Relaxed structures: Ag2ZnSiTe4

In Ag2ZnSiTe4, one Si atom in 5 was replaced by Al, Ge or Sb. All runs used one cell of 40 atoms, in which the atoms and the lattice relaxed.

Al substituting for Si in Ag2ZnSiTe4 (I-42m), 1 in 5, relaxed in r2SCAN:
{"group": "I-4", "cell": {"a": 13.571, "c": 13.025}, "sites": [["Ag", "2c", 0, 0.5, 0.25], ["Ag", "2d", 0, 0.5, 0.75], ["Ag", "8g", 0.1002, 0.798, 0.2493], ["Ag", "8g", 0.1021, 0.8004, 0.751], ["Al", "2b", 0, 0, 0.5], ["Si", "8g", 0.1015, 0.2996, 0.9991], ["Te", "8g", 0.0419, 0.6516, 0.1143], ["Te", "8g", 0.0488, 0.1488, 0.381], ["Te", "8g", 0.0523, 0.156, 0.8833], ["Te", "8g", 0.0563, 0.6485, 0.6167], ["Te", "8g", 0.2459, 0.2521, 0.1138], ["Zn", "2a", 0, 0, 0], ["Zn", "8g", 0.0983, 0.3001, 0.4967]]}

Al substituting for Si in Ag2ZnSiTe4 (I-42m), 1 in 5, relaxed in PBEsol:
{"group": "I-4", "cell": {"a": 13.502, "c": 12.758}, "sites": [["Ag", "2c", 0, 0.5, 0.25], ["Ag", "2d", 0, 0.5, 0.75], ["Ag", "8g", 0.1002, 0.7979, 0.2486], ["Ag", "8g", 0.1021, 0.8002, 0.7515], ["Al", "2b", 0, 0, 0.5], ["Si", "8g", 0.1015, 0.2996, 0.999], ["Te", "8g", 0.0429, 0.651, 0.1159], ["Te", "8g", 0.049, 0.1494, 0.379], ["Te", "8g", 0.052, 0.1551, 0.8813], ["Te", "8g", 0.0556, 0.6489, 0.619], ["Te", "8g", 0.2469, 0.2522, 0.1159], ["Zn", "2a", 0, 0, 0], ["Zn", "8g", 0.0981, 0.3, 0.4972]]}

Ge substituting for Si in Ag2ZnSiTe4 (I-42m), 1 in 5, relaxed in r2SCAN:
{"group": "I-4", "cell": {"a": 13.63, "c": 12.956}, "sites": [["Ag", "2c", 0, 0.5, 0.25], ["Ag", "2d", 0, 0.5, 0.75], ["Ag", "8g", 0.1003, 0.7987, 0.7512], ["Ag", "8g", 0.1008, 0.7993, 0.249], ["Ge", "2b", 0, 0, 0.5], ["Si", "8g", 0.1009, 0.2998, 0.9998], ["Te", "8g", 0.0423, 0.652, 0.1157], ["Te", "8g", 0.0494, 0.1479, 0.3802], ["Te", "8g", 0.0522, 0.1564, 0.8842], ["Te", "8g", 0.0562, 0.6478, 0.6158], ["Te", "8g", 0.245, 0.2521, 0.1149], ["Zn", "2a", 0, 0, 0], ["Zn", "8g", 0.0995, 0.3013, 0.4988]]}

Ge substituting for Si in Ag2ZnSiTe4 (I-42m), 1 in 5, relaxed in PBEsol:
{"group": "I-4", "cell": {"a": 13.587, "c": 12.658}, "sites": [["Ag", "2c", 0, 0.5, 0.25], ["Ag", "2d", 0, 0.5, 0.75], ["Ag", "8g", 0.1004, 0.7988, 0.7514], ["Ag", "8g", 0.1007, 0.7993, 0.2489], ["Ge", "2b", 0, 0, 0.5], ["Si", "8g", 0.1011, 0.2998, 0.9998], ["Te", "8g", 0.0432, 0.6516, 0.1178], ["Te", "8g", 0.0498, 0.1492, 0.3778], ["Te", "8g", 0.0519, 0.1553, 0.882], ["Te", "8g", 0.0552, 0.6482, 0.6181], ["Te", "8g", 0.2463, 0.2519, 0.117], ["Zn", "2a", 0, 0, 0], ["Zn", "8g", 0.0993, 0.3013, 0.4987]]}

Sb substituting for Si in Ag2ZnSiTe4 (I-42m), 1 in 5, spin-polarized, relaxed in r2SCAN:
{"group": "I-4", "cell": {"a": 13.705, "c": 13.005}, "sites": [["Ag", "2c", 0, 0.5, 0.25], ["Ag", "2d", 0, 0.5, 0.75], ["Ag", "8g", 0.1016, 0.7952, 0.7554], ["Ag", "8g", 0.104, 0.7968, 0.2453], ["Sb", "2b", 0, 0, 0.5], ["Si", "8g", 0.1039, 0.299, 0.9986], ["Te", "8g", 0.0376, 0.6516, 0.1144], ["Te", "8g", 0.0525, 0.1562, 0.8842], ["Te", "8g", 0.0535, 0.1615, 0.3696], ["Te", "8g", 0.0566, 0.6481, 0.6167], ["Te", "8g", 0.2473, 0.749, 0.3882], ["Zn", "2a", 0, 0, 0], ["Zn", "8g", 0.0981, 0.307, 0.4969]]}

Sb substituting for Si in Ag2ZnSiTe4 (I-42m), 1 in 5, spin-polarized, relaxed in PBEsol:
{"group": "I-4", "cell": {"a": 13.652, "c": 12.705}, "sites": [["Ag", "2c", 0, 0.5, 0.25], ["Ag", "2d", 0, 0.5, 0.75], ["Ag", "8g", 0.1015, 0.796, 0.7554], ["Ag", "8g", 0.1034, 0.7966, 0.2452], ["Sb", "2b", 0, 0, 0.5], ["Si", "8g", 0.1038, 0.2989, 0.9986], ["Te", "8g", 0.0395, 0.6508, 0.116], ["Te", "8g", 0.0521, 0.1549, 0.8818], ["Te", "8g", 0.0539, 0.1632, 0.3676], ["Te", "8g", 0.056, 0.6485, 0.6196], ["Te", "8g", 0.2475, 0.7501, 0.3857], ["Zn", "2a", 0, 0, 0], ["Zn", "8g", 0.0977, 0.3064, 0.4978]]}
